Relaxed crystal structures

ZnSiN2 (I-42d), relaxed in r2SCAN+rVV10:
{"group": "I-42d", "cell": {"a": 4.434, "c": 8.285}, "sites": [["Si", "4a", 0, 0, 0], ["Zn", "4b", 0, 0, 0.5], ["N", "8d", 0.194, 0.25, 0.125]]}

ZnSi2CN2 (P63mc), relaxed in r2SCAN+rVV10:
{"group": "P6_3mc", "cell": {"a": 9.204, "c": 5.032}, "sites": [["Zn", "6c", 0.4442, 0.5558, 0], ["Si", "6c", 0.1121, 0.8879, -0.0288], ["Si", "6c", 0.7755, 0.2245, -0.004], ["C", "6c", 0.1141, 0.8859, 0.3492], ["N", "6c", 0.4341, 0.5659, 0.4003], ["N", "6c", 0.7868, 0.2132, 0.3416]]}

ZnAlSiN3 (I-42d), relaxed in r2SCAN+rVV10:
{"group": "I-42d", "cell": {"a": 4.404, "c": 25.301}, "sites": [["Al", "4a", 0, 0, 0], ["Al", "4b", 0, 0, 0.5], ["Zn", "8c", 0, 0, 0.167], ["Si", "8c", 0, 0, 0.3339], ["N", "8d", 0.2973, 0.25, 0.125], ["N", "16e", 0.2754, 0.7818, 0.0416]]}
